Relaxed structures from a DFT study of randomly placed Ca vacancies in CaSi2 (R-3m); 6.1 per 100 lattice sites, or 18% of the Ca sites

They can include metastable forms, forms that only their symmetry keeps from distorting, and reference structures, such as a clean host or a free molecule. Many lattices were held, and may come from another functional. Learned potentials proposed many of the starting structures, and made any amorphous part.

A periodic cell (54 Ca and 132 Si atoms), relaxed in PBEsol with the lattice free:
186
Lattice="7.6527 -8.83 10.0461 9.5669 -7.7389 -10.0581 11.4679 13.2428 0.0065" pbc="T T T"
Si 17.186 1.044 -9.662
Ca 17.202 -1.257 -7.651
Ca 9.543 -7.678 -7.632
Ca 11.483 -4.399 -7.626
Ca 13.403 -1.17 -7.621
Ca 15.294 2.186 -7.641
Ca 19.099 2.183 -7.645
Ca 17.24 5.578 -7.635
Si 13.405 -9.938 -5.556
Si 11.491 -6.628 -5.499
Si 15.332 -6.633 -5.509
Si 9.59 -3.323 -5.489
Si 13.384 -3.337 -5.507
Si 17.161 -3.336 -5.497
Si 11.462 -0.028 -5.498
Si 15.303 -0.019 -5.503
Si 19.117 -0.033 -5.508
Si 22.96 -0.019 -5.53
Si 13.38 3.31 -5.512
Si 17.203 3.307 -5.517
Si 21.041 3.304 -5.527
Si 15.308 6.635 -5.497
Si 19.132 6.6 -5.512
Si 19.123 -4.328 -4.715
Si 17.166 -7.816 -4.553
Si 9.573 -7.745 -4.551
Si 13.42 -7.744 -4.564
Si 7.664 -4.432 -4.633
Si 15.288 -4.441 -4.587
Si 11.467 2.196 -4.551
Si 15.294 2.193 -4.556
Si 19.124 2.192 -4.572
Si 22.966 2.196 -4.583
Si 13.384 5.521 -4.553
Si 11.487 -4.424 -4.519
Si 9.561 -1.116 -4.519
Si 13.387 -1.123 -4.543
Si 17.204 -1.133 -4.541
Si 21.05 -1.11 -4.544
Si 17.216 5.506 -4.548
Si 15.314 8.826 -4.515
Ca 13.467 -9.966 -2.463
Ca 15.459 -13.241 -2.445
Ca 15.408 -6.675 -2.411
Ca 7.666 -6.618 -2.447
Ca 11.513 -6.639 -2.432
Ca 17.23 -3.378 -2.4
Ca 21.016 -3.362 -2.406
Ca 5.745 -3.292 -2.399
Ca 9.567 -3.327 -2.42
Ca 13.406 -3.337 -2.419
Ca 24.935 -3.312 -2.438
Ca 7.615 0.004 -2.42
Ca 11.46 -0.006 -2.405
Ca 15.299 -0.009 -2.404
Ca 19.124 -0.007 -2.419
Ca 22.967 -0.011 -2.44
Ca 9.54 3.307 -2.426
Ca 13.381 3.298 -2.427
Ca 17.211 3.294 -2.441
Ca 21.059 3.3 -2.45
Ca 11.466 6.61 -2.417
Ca 15.287 6.605 -2.414
Ca 13.359 9.993 -2.428
Si 11.512 -8.837 -0.475
Si 19.059 -8.771 -0.511
Si 9.606 -5.545 -0.456
Si 26.802 -2.227 -0.45
Si 19.127 4.417 -0.467
Si 13.363 -12.163 -0.445
Si 15.35 -8.89 -0.436
Si 22.895 -8.9 -0.41
Si 13.439 -5.585 -0.424
Si 21.001 -5.554 -0.411
Si 17.223 -5.529 -0.394
Si 24.839 -5.538 -0.396
Si 3.833 -2.169 -0.387
Si 7.685 -2.218 -0.416
Si 11.48 -2.229 -0.42
Si 15.279 -2.214 -0.402
Si 19.133 -2.205 -0.39
Si 22.99 -2.212 -0.422
Si 5.731 1.144 -0.429
Si 9.498 1.13 -0.419
Si 13.372 1.089 -0.413
Si 17.241 1.13 -0.426
Si 21.034 1.145 -0.443
Si 1.841 1.18 -0.419
Si 7.61 4.421 -0.44
Si 11.459 4.366 -0.436
Si 15.3 4.392 -0.426
Si 9.556 7.71 -0.442
Si 13.37 7.743 -0.405
Si 17.213 7.692 -0.434
Si 11.482 11.079 -0.43
Si 17.248 -12.096 -0.342
Si 15.266 -11.094 0.323
Si 17.172 -14.303 0.4
Si 11.481 -10.991 0.416
Si 19.124 -10.962 0.419
Si 9.59 -7.772 0.383
Si 13.428 -7.815 0.422
Si 20.998 -7.764 0.431
Si 17.193 -7.732 0.436
Si 7.683 -4.461 0.392
Si 11.541 -4.445 0.399
Si 15.278 -4.412 0.444
Si 19.117 -4.418 0.448
Si 22.928 -4.416 0.435
Si 26.773 -4.425 0.405
Si 5.79 -1.066 0.414
Si 9.598 -1.072 0.424
Si 13.348 -1.119 0.448
Si 17.202 -1.085 0.392
Si 21.071 -1.066 0.381
Si 1.91 -1.032 0.409
Si 3.806 2.222 0.385
Si 11.429 2.157 0.429
Si 15.311 2.194 0.429
Si 9.552 5.471 0.405
Si 13.369 5.499 0.373
Si 17.215 5.465 0.441
Si 11.447 8.843 0.433
Si 15.312 8.828 0.411
Si 24.912 -1.093 0.45
Si 7.612 2.276 0.498
Si 19.139 2.267 0.46
Si 5.683 5.438 0.457
Ca 9.656 -3.3 2.345
Ca 17.083 -10.012 2.436
Ca 7.691 -6.839 2.44
Ca 11.514 -6.689 2.372
Ca 15.25 -6.638 2.422
Ca 19.104 -6.648 2.433
Ca 5.785 -3.301 2.396
Ca 17.144 -3.295 2.425
Ca 21.038 -3.269 2.421
Ca 15.217 -0.034 2.433
Ca 3.885 0.072 2.41
Ca 19.121 0.12 2.407
Ca 23.038 0.145 2.42
Ca 13.321 3.239 2.414
Ca 11.439 6.554 2.412
Ca 15.304 6.553 2.394
Ca 13.384 9.943 2.399
Ca 7.823 0.163 2.472
Si 11.506 -8.829 4.543
Si 5.745 -5.543 4.486
Si 9.6 -5.544 4.544
Si 13.387 -5.528 4.511
Si 19.114 -2.201 4.541
Si 17.196 1.037 4.533
Si 21.039 1.014 4.541
Si 15.236 4.428 4.515
Si 13.413 -12.146 4.581
Si 15.326 -8.815 4.557
Si 17.198 -5.519 4.555
Si 7.662 -2.239 4.571
Si 11.479 -2.246 4.586
Si 15.296 -2.195 4.55
Si 13.452 1.145 4.578
Si 11.524 4.425 4.551
Si 19.097 4.395 5.15
Si 9.557 1.104 5.204
Si 9.631 -9.997 5.296
Si 11.558 -0.041 5.327
Si 17.104 3.249 5.35
Si 13.394 -9.928 5.409
Si 9.572 -3.346 5.402
Si 13.392 -3.327 5.42
Si 7.678 -6.562 5.471
Si 11.495 -6.642 5.459
Si 15.281 -6.613 5.515
Si 5.734 -3.341 5.466
Si 17.205 -3.307 5.509
Si 19.112 -0.013 5.527
Si 15.315 6.63 5.495
Si 15.309 -0.013 5.56
Si 13.392 3.328 5.567
Ca 11.347 -8.759 7.631
Ca 13.297 -5.482 7.604
Ca 11.314 -2.205 7.643
Ca 15.252 -2.216 7.625
Ca 17.228 1.167 7.633
Ca 13.306 1.088 7.651
Si 11.388 -4.416 9.597

A periodic cell (54 Ca and 132 Si atoms), relaxed in PBEsol with the lattice free:
186
Lattice="7.6559 -8.8423 10.0329 -13.3736 -9.934 -0.0064 7.6539 -11.0602 -10.0377" pbc="T T T"
Si 5.73 -12.15 -9.617
Ca -1.874 -14.357 -7.653
Ca -1.874 -20.989 -7.64
Ca -3.791 -17.671 -7.633
Ca 0.025 -17.633 -7.622
Ca 5.687 -14.363 -7.611
Ca 3.769 -11.084 -7.604
Ca 7.651 -11.052 -7.627
Si -1.887 -23.219 -5.524
Si -3.8 -19.896 -5.524
Si 0.033 -19.878 -5.507
Si 3.853 -19.87 -5.51
Si -5.731 -16.588 -5.547
Si 1.907 -16.594 -5.483
Si -0.01 -13.255 -5.49
Si 7.657 -13.276 -5.511
Si 3.826 -13.249 -5.507
Si 5.731 -9.958 -5.482
Si 1.906 -9.93 -5.461
Si 3.812 -6.639 -5.469
Si -1.903 -16.582 -5.393
Si 5.739 -16.558 -5.404
Si -3.835 -13.271 -5.447
Si -1.88 -21.007 -4.57
Si -3.833 -17.696 -4.566
Si 7.65 -17.682 -4.583
Si -5.755 -14.384 -4.586
Si -1.927 -14.363 -4.598
Si 1.91 -14.371 -4.643
Si 9.572 -14.398 -4.56
Si -3.842 -11.074 -4.595
Si 7.668 -11.073 -4.551
Si -0.011 -24.346 -4.535
Si 1.957 -20.929 -4.517
Si -7.619 -17.671 -4.544
Si 0.01 -17.688 -4.526
Si 3.825 -17.674 -4.544
Si 5.739 -14.343 -4.548
Si -0.008 -11.062 -4.514
Si 3.821 -11.064 -4.519
Si 1.899 -7.724 -4.501
Ca 5.629 -23.259 -2.472
Ca 0.051 -26.514 -2.416
Ca -1.855 -23.233 -2.43
Ca 0.043 -19.894 -2.4
Ca 3.921 -19.853 -2.41
Ca -3.758 -19.84 -2.441
Ca 9.538 -16.753 -2.43
Ca 1.924 -16.574 -2.403
Ca -5.575 -16.488 -2.446
Ca -0.102 -13.342 -2.425
Ca 3.828 -13.324 -2.437
Ca 7.659 -13.329 -2.438
Ca -7.489 -13.173 -2.444
Ca -2.029 -10.019 -2.414
Ca 1.9 -9.971 -2.395
Ca 5.766 -9.954 -2.415
Ca -0.028 -6.623 -2.391
Ca 3.883 -6.615 -2.398
Ca 1.921 -3.293 -2.431
Si 1.972 -25.401 -0.493
Si 3.798 -22.107 -0.469
Si 7.593 -22.078 -0.464
Si 11.475 -22.055 -0.453
Si 7.649 -15.527 -0.49
Si -5.647 -12.116 -0.451
Si -3.873 -8.896 -0.451
Si 5.766 -25.423 -0.423
Si -3.787 -22.089 -0.433
Si 0.038 -22.128 -0.439
Si 9.558 -18.938 -0.408
Si -5.695 -18.788 -0.442
Si 1.979 -18.76 -0.375
Si 5.791 -18.783 -0.45
Si 13.349 -18.782 -0.401
Si -1.875 -18.746 -0.44
Si -0.019 -15.475 -0.419
Si 3.911 -15.481 -0.432
Si 11.429 -15.482 -0.39
Si -7.547 -15.427 -0.405
Si -3.736 -15.437 -0.433
Si -1.93 -12.172 -0.41
Si 1.901 -12.2 -0.407
Si 5.755 -12.219 -0.432
Si -9.526 -12.134 -0.413
Si -7.598 -8.861 -0.442
Si 3.841 -8.852 -0.409
Si -0.037 -8.846 -0.405
Si -5.746 -5.481 -0.388
Si -1.967 -5.503 -0.411
Si 1.925 -5.514 -0.415
Si 0.009 -2.186 -0.398
Si 7.696 -17.716 0.314
Si 1.911 -27.593 0.409
Si 0.026 -24.345 0.372
Si 3.853 -24.309 0.381
Si 7.673 -24.27 0.439
Si -1.872 -20.98 0.401
Si 1.921 -20.989 0.403
Si 5.705 -20.98 0.4
Si -3.795 -17.655 0.386
Si 0.035 -17.669 0.423
Si 3.927 -17.657 0.441
Si 11.402 -17.711 0.397
Si -9.504 -14.359 0.403
Si 1.956 -14.415 0.406
Si 9.491 -14.352 0.43
Si -5.619 -14.308 0.428
Si -7.585 -11.059 0.406
Si 0.001 -11.06 0.422
Si 3.844 -11.092 0.388
Si 7.65 -11.095 0.405
Si -11.445 -11.003 0.413
Si -9.521 -7.727 0.405
Si -5.725 -7.718 0.412
Si -1.967 -7.734 0.403
Si 1.907 -7.741 0.406
Si 5.773 -7.734 0.397
Si -0.02 -4.417 0.399
Si 9.533 -21.112 0.471
Si 5.83 -14.417 0.456
Si -1.901 -14.34 0.478
Si -3.795 -11.074 0.501
Si -3.865 -4.348 0.466
Ca -0.028 -26.535 2.399
Ca -1.967 -23.214 2.39
Ca 1.926 -23.211 2.385
Ca -3.838 -19.94 2.389
Ca 0.012 -19.881 2.41
Ca 3.846 -19.857 2.393
Ca 7.642 -19.879 2.42
Ca 1.993 -16.583 2.43
Ca -5.667 -16.525 2.418
Ca -1.92 -16.529 2.43
Ca 9.438 -16.513 2.428
Ca 3.973 -13.36 2.425
Ca 0.024 -13.27 2.398
Ca -7.551 -13.239 2.425
Ca -5.693 -9.97 2.438
Ca -1.903 -9.953 2.416
Ca 1.951 -9.96 2.411
Ca 5.772 -10.009 2.421
Ca 3.854 -6.652 2.416
Ca -3.85 -6.558 2.42
Ca -0.03 -6.627 2.401
Ca 1.925 -3.312 2.395
Si 0.002 -22.11 4.493
Si -5.725 -18.779 4.517
Si -1.911 -18.774 4.502
Si -7.631 -15.457 4.495
Si 0.027 -15.47 4.519
Si 1.945 -12.163 4.537
Si -1.819 -12.11 4.496
Si 9.58 -12.142 4.545
Si 1.916 -5.538 4.515
Si 5.738 -18.806 4.566
Si 3.817 -15.47 4.573
Si 7.642 -15.463 4.59
Si 5.727 -12.144 4.567
Si 0.01 -8.844 4.649
Si 3.858 -8.836 4.628
Si 1.902 -18.778 4.671
Si -3.806 -15.565 4.701
Si -5.793 -12.084 4.724
Si -3.814 -13.264 4.823
Si 5.734 -16.59 5.42
Si 7.653 -13.247 5.413
Si -1.881 -23.188 5.498
Si -3.811 -19.858 5.488
Si -0.033 -19.908 5.467
Si -5.772 -16.588 5.497
Si -1.843 -16.588 5.502
Si 1.906 -16.561 5.519
Si 0.025 -13.27 5.486
Si 3.827 -13.266 5.527
Si -1.918 -9.945 5.499
Si 1.939 -9.938 5.461
Si 5.759 -9.943 5.513
Si 3.842 -6.607 5.484
Ca -5.752 -18.71 7.624
Ca -1.874 -18.729 7.611
Ca -0.005 -15.494 7.634
Ca 3.78 -15.516 7.637
Ca 5.714 -12.096 7.625
Ca 1.879 -12.02 7.618
Si -3.815 -17.61 9.606

A periodic cell (54 Ca and 132 Si atoms), relaxed in PBEsol with the lattice free:
186
Lattice="-7.6315 -8.8323 10.009 13.3973 1.0952 10.0333 -7.6399 11.0405 10.0026" pbc="T T T"
Ca 0 -0.022 2.4
Si 0.018 -2.23 4.517
Si 1.917 1.091 4.514
Si -1.901 1.08 4.604
Si -1.906 -3.328 5.471
Si -3.834 -0.015 5.465
Si 0.017 -0.024 5.484
Si 3.823 -0.007 5.482
Si -1.888 3.283 5.502
Ca -5.678 -5.57 7.627
Ca -3.784 -2.177 7.592
Ca -0.009 -2.174 7.605
Ca 5.746 1.044 7.613
Ca -5.649 1.118 7.601
Ca 1.849 1.09 7.622
Ca 9.563 1.055 7.626
Ca -3.74 4.438 7.588
Ca -0.02 4.405 7.622
Ca -5.607 7.772 7.604
Si -1.913 -1.028 9.544
Si -3.775 -4.413 9.633
Si 0.03 -4.401 9.589
Si 1.941 -1.157 9.633
Si 5.797 -1.159 9.556
Si -5.723 -1.097 9.607
Si 3.821 2.148 9.626
Si -0.078 2.207 9.6
Si 7.655 2.188 9.615
Si -3.804 2.251 9.606
Si -5.698 5.536 9.582
Si 1.946 5.523 9.631
Si -1.871 5.573 9.595
Si -3.74 8.84 9.572
Si -7.61 -6.632 10.43
Si -3.761 -6.646 10.417
Si -5.731 -3.315 10.428
Si -1.863 -3.259 10.424
Si -7.631 0.04 10.429
Si -3.827 0.047 10.429
Si 0.026 -0.009 10.408
Si 7.661 -0.025 10.447
Si 1.897 3.285 10.404
Si 5.736 3.313 10.409
Si -7.633 6.565 10.447
Si -3.791 6.621 10.422
Si 0.043 6.675 10.402
Si -5.692 9.884 10.412
Si 1.983 -3.379 10.487
Si 3.87 -0.092 10.471
Si -5.687 3.399 10.52
Si -1.953 3.379 10.489
Ca -5.691 -5.529 12.408
Ca -1.824 -5.512 12.416
Ca 0.152 -2.27 12.438
Ca -7.69 -2.185 12.435
Ca -3.787 -2.188 12.405
Ca 7.578 -2.244 12.444
Ca -1.895 1.136 12.417
Ca 1.96 1.056 12.428
Ca 5.729 1.069 12.438
Ca 9.581 1.104 12.436
Ca -0.01 4.428 12.411
Ca 3.858 4.453 12.432
Ca 7.642 4.537 12.434
Ca -5.725 7.611 12.408
Ca -1.883 7.708 12.427
Ca 2.02 7.798 12.414
Ca -5.744 1.258 12.462
Si -1.878 -7.738 14.545
Si -7.631 -4.444 14.514
Si -3.794 -4.418 14.539
Si -5.71 -1.093 14.498
Si -1.867 -1.11 14.544
Si 9.575 -1.127 14.542
Si -3.778 2.202 14.517
Si 7.664 2.215 14.544
Si -9.617 5.53 14.491
Si -5.64 5.513 14.528
Si -1.885 5.536 14.517
Si -3.804 8.819 14.533
Si 0.003 -4.415 14.563
Si 3.837 -4.388 14.583
Si 1.929 -1.091 14.566
Si 5.775 -1.084 14.569
Si 0.036 2.209 14.553
Si 3.843 2.212 14.576
Si 9.596 5.434 14.551
Si 1.931 5.53 14.554
Si 5.753 5.494 14.56
Si 0.012 8.839 14.6
Si 3.863 8.825 14.598
Si -9.498 -1.103 14.836
Si -7.629 2.173 14.882
Si -11.483 -2.252 15.205
Si -7.625 4.477 15.151
Si 1.934 -5.514 15.414
Si 3.853 -2.186 15.439
Si -3.763 4.397 15.423
Si 5.756 7.704 15.447
Si -5.716 -5.53 15.48
Si -1.902 -5.534 15.514
Si -7.557 -2.265 15.497
Si -3.813 -2.198 15.482
Si 0.026 -2.21 15.525
Si 7.675 -2.228 15.518
Si -9.589 1.114 15.486
Si -5.644 1.072 15.518
Si -1.886 1.103 15.498
Si 1.934 1.109 15.531
Si 5.77 1.121 15.528
Si -11.481 4.41 15.499
Si 0.011 4.426 15.492
Si 3.835 4.419 15.529
Si 7.671 4.402 15.527
Si -5.715 7.716 15.487
Si -1.892 7.726 15.504
Si 1.933 7.745 15.479
Si 0.028 11.041 15.492
Ca -3.809 -4.42 17.639
Ca 0.025 -4.435 17.614
Ca 3.831 -4.415 17.648
Ca -5.81 -1.076 17.613
Ca -1.909 -1.101 17.611
Ca 1.939 -1.086 17.629
Ca 5.758 -1.109 17.627
Ca -3.831 2.212 17.609
Ca 0.011 2.233 17.645
Ca -9.529 5.4 17.571
Ca -5.728 5.468 17.587
Ca -1.885 5.545 17.607
Ca 5.774 5.538 17.625
Ca 1.888 5.562 17.639
Ca -3.769 8.806 17.62
Ca 3.836 8.826 17.64
Ca 3.853 2.234 17.667
Si -7.654 0.04 19.542
Si -9.523 3.26 19.534
Si -5.792 3.268 19.529
Si -1.835 -3.294 19.61
Si 1.894 -3.275 19.625
Si 5.738 -3.316 19.633
Si -3.827 -0.019 19.591
Si -0.021 0.023 19.604
Si 3.849 0.005 19.64
Si -13.311 3.271 19.609
Si 1.936 3.323 19.628
Si 5.823 3.355 19.646
Si -3.811 6.539 19.62
Si 3.837 6.608 19.628
Si -0.033 6.679 19.578
Si 1.888 9.889 19.556
Si 5.769 9.894 19.626
Si 3.857 -6.648 19.653
Si -1.959 3.303 19.654
Si 1.928 -5.502 20.433
Si -9.508 1.113 20.431
Si -5.716 1.102 20.392
Si -7.633 4.427 20.382
Si -0.019 4.429 20.397
Si 1.902 7.703 20.442
Si 3.827 10.99 20.442
Si -3.737 -2.201 20.462
Si 3.801 -2.193 20.507
Si 0.022 -2.116 20.543
Si -1.966 1.077 20.474
Si 1.907 1.082 20.453
Si -3.927 4.331 20.483
Si 3.884 4.416 20.492
Si -1.968 7.721 20.485
Ca 3.835 -4.419 22.447
Ca -0.069 2.11 22.415
Ca -11.432 2.19 22.426
Ca 3.796 2.196 22.44
Ca -7.509 2.259 22.423
Ca -2.072 5.481 22.427
Ca 1.918 5.471 22.436
Ca 3.866 8.759 22.421
Si -0.001 -0.019 24.578
Si -5.697 3.323 24.591
Si -1.856 3.328 24.569
Si 1.909 3.297 24.635
Si 0.003 6.601 24.561
Si -3.778 2.213 25.404
Si 0.018 2.173 25.503
Si -1.902 5.527 25.533
Ca -1.818 3.294 27.644
